Relaxed point defects in Mg2ZnS3 (Cc)

Each is one defect in a periodic cell, named by the atoms that it adds and removes. Nearby atoms may have rearranged, and its site needn't be the most stable one. Unless it was free, the lattice is the bulk crystal's, which may come from another functional.

Au in place of one Zn atom (AuMg16S24Zn7, charge +3), relaxed in r2SCAN:
48
Lattice="-5.6666 5.9173 6.4257 -5.6666 -5.9173 6.4257 7.9747 5.9173 6.4317" pbc="T T T"
Mg -1.085 -0.992 3.254
Mg -1.198 2.963 3.397
S 1.157 2.972 3.966
S -2.334 0.942 4.051
Mg -5.473 3.021 6.264
Mg -2.158 1.132 6.444
Mg 1.09 3.049 6.445
Zn 4.621 4.953 6.444
Zn -2.319 5.039 6.491
Au -5.179 -1.838 7.194
S -0.087 5.039 7.155
S 0.1 0.996 7.307
S -3.33 3.081 7.252
S 3.397 3.127 7.273
S -3.096 -0.904 7.387
Zn 3.57 7.057 9.516
Mg -0.144 4.973 9.561
Zn -3.429 6.945 9.629
Zn 0.019 1.018 9.651
Mg 3.432 2.892 9.682
Mg -3.407 3.077 9.679
Mg -3.305 -0.91 9.828
Zn -6.821 0.987 10.301
S 2.278 5.161 10.325
S -1.184 7.012 10.349
S 2.347 8.824 10.347
S -4.584 1.063 10.423
S -1.091 2.933 10.388
S -7.985 -0.913 10.546
S 2.202 1.02 10.492
S -7.937 2.937 10.484
S -4.481 5.078 10.529
S -1.017 -0.872 10.552
S 1.753 5.616 12.249
Mg -1.652 6.995 12.657
Mg -1.193 2.991 12.776
Mg 2.231 0.787 12.891
Mg -4.454 1.052 12.884
Mg -7.815 2.941 12.913
Zn -4.518 5.015 12.875
S -5.535 3.077 13.625
S -2.284 4.96 13.649
S -2.159 0.927 13.664
S -9.12 1.028 13.718
S 1.119 10.617 13.688
S 0.98 2.683 13.83
Mg -5.634 3.077 16.036
Mg -2.289 5.004 16.062

Au in place of one Zn atom (AuMg16S24Zn7, charge -1), relaxed in r2SCAN:
48
Lattice="-5.6666 5.9173 6.4257 -5.6666 -5.9173 6.4257 7.9747 5.9173 6.4317" pbc="T T T"
Mg -1.147 -0.985 3.216
S -2.31 0.999 4.016
S 1.183 2.884 4.008
Mg -5.655 2.918 6.424
Mg 1.156 2.93 6.435
Zn -2.261 4.949 6.434
Zn 4.584 4.951 6.447
Mg -2.278 -2.939 6.493
Mg -2.284 0.94 6.459
S -3.418 -0.993 7.249
S -3.351 3.025 7.208
S 3.463 3.02 7.173
S -0.049 4.917 7.184
S 6.802 4.914 7.21
S 0.046 0.924 7.286
Mg -3.383 -0.992 9.621
Zn 0.036 0.956 9.648
Mg -3.396 2.981 9.639
Mg 3.466 2.971 9.611
Mg 0.032 4.923 9.63
Zn 3.473 6.894 9.599
Mg -6.793 -2.93 9.653
Zn -6.803 1.002 9.706
Zn -3.386 6.88 9.651
S 2.347 4.995 10.262
S -4.566 0.995 10.438
S 2.264 0.986 10.404
S -1.081 2.883 10.394
S -1.157 6.914 10.395
S 2.345 8.801 10.414
S -7.916 -0.915 10.503
S -1.077 -0.922 10.51
S -7.905 2.917 10.482
S -4.507 4.992 10.501
Au 1.863 5.034 12.645
Mg -1.076 2.927 12.833
Mg -1.085 6.894 12.836
Mg -4.518 0.982 12.863
Mg 2.307 0.985 12.851
Zn -4.514 4.952 12.869
S -5.601 3.023 13.64
S -2.289 4.914 13.612
S -9.035 0.914 13.719
S -2.216 0.929 13.665
S 1.141 2.885 13.701
S 1.098 7.018 13.831
Mg -2.225 4.917 16.049
Mg -5.63 2.994 16.071

Au in place of one Zn atom (AuMg16S24Zn7, charge +2, atomic moments summing to 0.7 μB), relaxed in r2SCAN:
48
Lattice="-5.6666 5.9173 6.4257 -5.6666 -5.9173 6.4257 7.9747 5.9173 6.4317" pbc="T T T"
Mg -1.099 -1.02 3.211
Mg -1.154 2.944 3.332
S -2.336 0.931 4.02
S 1.153 2.931 4.062
Mg -2.14 1.075 6.425
Mg 1.159 2.976 6.503
Zn 4.646 4.91 6.475
Zn -2.311 4.969 6.479
Au -5.25 -1.729 7.142
S -3.343 3.015 7.213
S -0.069 4.972 7.159
S 0.103 0.954 7.334
S 3.465 3.067 7.344
S -3.116 -0.911 7.395
Zn 3.552 7.123 9.503
Mg -3.417 3.044 9.642
Mg -0.187 5.031 9.562
Zn -3.468 6.942 9.636
Zn 0.002 1.015 9.68
Mg -3.342 -0.973 9.809
Mg 3.377 3.045 9.798
Zn -6.828 0.99 10.325
S -1.226 7.072 10.323
S 2.373 8.943 10.27
S -4.587 1.037 10.425
S -1.104 2.955 10.382
S 2.159 5.363 10.416
S -7.959 -0.933 10.523
S 2.2 1.076 10.495
S -7.953 2.941 10.521
S -4.498 5.043 10.51
S -1.044 -0.874 10.573
S 1.661 6.031 12.33
Mg 2.475 8.695 12.632
Mg -1.405 6.975 12.679
Mg -1.181 2.962 12.786
Mg 2.253 0.757 12.899
Mg -4.463 1.006 12.884
Zn -4.503 4.999 12.859
Mg -7.866 2.928 12.964
S -5.539 3.049 13.596
S -2.259 4.974 13.607
S 1.172 10.522 13.641
S -9.088 0.943 13.72
S -2.166 0.897 13.657
S 0.999 2.671 13.782
Mg -5.624 3.11 16.006
Mg -2.248 5.105 16.024

Au in place of one Zn atom (AuMg32S48Zn15, charge +1, atomic moments summing to 1.4 μB), relaxed in r2SCAN:
96
Lattice="4.5126 0 -12.8544 -13.6413 0 -0.0059 -6.8207 11.8346 -0.003" pbc="T T T"
Zn -2.278 4.96 -12.852
Zn -12.523 10.867 -12.856
Zn -5.693 10.882 -12.853
Au -9.32 4.948 -12.73
S -10.216 2.823 -12.07
S -3.417 3.057 -12.075
S -6.915 4.918 -12.082
S -0.043 4.918 -12.09
S -13.636 8.948 -12.078
S -6.8 8.964 -12.069
S -3.491 10.773 -12.072
S -10.316 10.893 -12.076
S -6.817 0.907 -11.988
S -0.012 0.914 -11.986
S -3.436 6.811 -11.991
S -10.225 7.034 -11.973
Zn -6.824 0.948 -9.628
Zn -0.024 0.961 -9.627
Mg -10.24 2.963 -9.601
Mg -3.425 2.992 -9.637
Mg -6.856 4.925 -9.584
Mg -0.022 4.929 -9.646
Zn -10.226 6.907 -9.571
Zn -3.432 6.876 -9.63
Mg -13.669 8.908 -9.643
Mg -6.825 8.925 -9.633
Mg -3.432 10.839 -9.634
Mg -10.254 10.856 -9.639
S -4.614 1.005 -8.868
S 2.193 0.989 -8.86
S -7.933 2.877 -8.863
S -1.115 2.894 -8.87
S -8.016 6.928 -8.861
S -1.211 6.911 -8.877
S -11.358 8.812 -8.86
S -4.521 8.799 -8.863
S -11.35 4.997 -8.81
S -4.549 4.992 -8.78
S -14.777 10.912 -8.785
S -7.96 10.913 -8.783
Mg -11.389 0.981 -6.421
Mg -4.561 0.989 -6.43
Mg -7.965 2.917 -6.418
Mg -1.15 2.919 -6.432
Zn -11.365 4.954 -6.434
Zn -4.562 4.955 -6.414
Mg -14.804 6.908 -6.442
Mg -7.968 6.911 -6.411
Mg -4.556 8.841 -6.43
Mg -11.383 8.85 -6.413
Zn -14.791 10.872 -6.426
Zn -7.97 10.868 -6.424
S -12.481 3.04 -5.655
S -5.657 3.026 -5.655
S -9.154 4.918 -5.667
S -2.334 4.916 -5.662
S -15.889 8.944 -5.663
S -9.075 8.944 -5.653
S -12.573 10.842 -5.666
S -5.753 10.828 -5.665
S -9.089 0.919 -5.566
S -2.261 0.918 -5.569
S -12.501 6.825 -5.564
S -5.669 6.84 -5.564
Zn -9.087 0.953 -3.211
Zn -2.271 0.955 -3.216
Mg -12.483 2.947 -3.219
Mg -5.683 2.992 -3.223
Mg -9.089 4.925 -3.227
Mg -2.328 4.931 -3.231
Zn -12.473 6.939 -3.212
Zn -5.685 6.876 -3.21
Mg -15.917 8.922 -3.232
Mg -9.088 8.919 -3.22
Mg -5.685 10.823 -3.233
Mg -12.502 10.873 -3.233
S -0.05 0.979 -2.456
S -13.603 8.83 -2.457
S -6.874 1.009 -2.441
S -10.189 2.888 -2.444
S -3.368 2.885 -2.44
S -13.608 5.017 -2.372
S -6.793 4.993 -2.351
S -10.273 6.916 -2.448
S -3.458 6.925 -2.444
S -6.785 8.796 -2.439
S -17.035 10.913 -2.354
S -10.209 10.916 -2.352
Mg -13.586 0.836 -0.044
Mg -6.821 1.026 -0.007
Mg -10.222 2.879 -0.026
Mg -3.424 2.899 -0.017
Mg -17.067 6.927 -0.025
Mg -10.234 6.951 -0.024
Mg -6.813 8.801 -0.008
Mg -13.583 8.986 -0.04

Au in place of one Zn atom (AuMg32S48Zn15, atomic moments summing to 0.7 μB), loosely relaxed in r2SCAN:
96
Lattice="4.5126 0 -12.8544 -13.6413 0 -0.0059 -6.8207 11.8346 -0.003" pbc="T T T"
Mg -2.329 0.98 -12.853
Mg -5.728 2.958 -12.855
Mg -5.673 6.925 -12.855
Mg -2.278 8.861 -12.851
Zn -2.302 4.952 -12.843
Mg -12.54 6.884 -12.829
Mg -9.099 8.82 -12.817
Zn -12.532 10.875 -12.847
Zn -5.703 10.869 -12.843
S -10.312 3.03 -12.106
S -3.411 3.025 -12.081
S -0.091 4.909 -12.071
S -6.857 4.977 -12.103
S -13.616 8.943 -12.072
S -6.795 8.944 -12.062
S -10.315 10.818 -12.078
S -3.478 10.853 -12.091
S -6.834 0.936 -12.005
S -0.033 0.9 -11.994
S -3.38 6.856 -11.994
S -10.3 6.92 -11.801
Mg -10.254 3.019 -9.672
Mg -6.85 4.945 -9.677
Mg -3.427 10.844 -9.655
Zn -6.847 0.97 -9.64
Zn -0.017 0.962 -9.635
Mg -3.44 2.997 -9.645
Mg -0.026 4.926 -9.636
Zn -3.419 6.877 -9.635
Mg -13.66 8.913 -9.634
Mg -6.827 8.908 -9.627
Mg -10.254 10.858 -9.636
Zn -10.247 6.912 -9.468
S -4.628 1.003 -8.868
S 2.213 1.004 -8.904
S -7.95 2.905 -8.887
S -1.127 2.887 -8.874
S -1.199 6.916 -8.863
S -4.515 8.807 -8.862
S -11.376 4.993 -8.756
S -4.551 5.003 -8.784
S -8.004 6.92 -8.824
S -11.366 8.848 -8.809
S -14.775 10.916 -8.781
S -7.953 10.911 -8.779
Mg -11.362 0.955 -6.476
Mg -4.568 0.982 -6.426
Mg -7.968 2.924 -6.449
Mg -1.144 2.915 -6.439
Zn -11.371 4.948 -6.41
Zn -4.551 4.95 -6.426
Mg -14.789 6.896 -6.432
Mg -7.952 6.902 -6.391
Mg -4.538 8.831 -6.428
Mg -11.369 8.86 -6.383
Zn -14.786 10.869 -6.42
Zn -7.959 10.872 -6.42
S -12.459 2.99 -5.719
S -5.663 3.025 -5.661
S -9.148 4.912 -5.652
S -2.332 4.907 -5.661
S -5.732 10.821 -5.666
S -9.078 0.919 -5.573
S -2.264 0.916 -5.568
S -12.487 6.839 -5.572
S -15.875 8.934 -5.643
S -9.052 8.945 -5.635
S -12.574 10.838 -5.627
S -5.649 6.832 -5.548
Mg -12.427 2.866 -3.301
Zn -9.071 0.939 -3.211
Zn -2.263 0.947 -3.209
Mg -5.686 2.97 -3.228
Mg -9.086 4.915 -3.216
Mg -2.269 4.888 -3.22
Zn -12.46 6.862 -3.216
Zn -5.654 6.853 -3.191
Mg -15.896 8.878 -3.206
Mg -9.062 8.904 -3.204
Mg -12.504 10.81 -3.187
Mg -5.666 10.817 -3.226
S -13.542 4.88 -2.557
S -6.861 0.974 -2.437
S -0.041 0.96 -2.447
S -10.161 2.865 -2.438
S -3.381 2.865 -2.45
S -10.253 6.91 -2.444
S -3.43 6.883 -2.412
S -13.592 8.755 -2.403
S -6.752 8.786 -2.43
S -17.013 10.888 -2.355
S -6.789 4.976 -2.349
S -10.2 10.896 -2.348
Au -13.787 5.167 -0.201
Mg -13.651 1.025 -0.015
Mg -3.461 2.907 -0.015
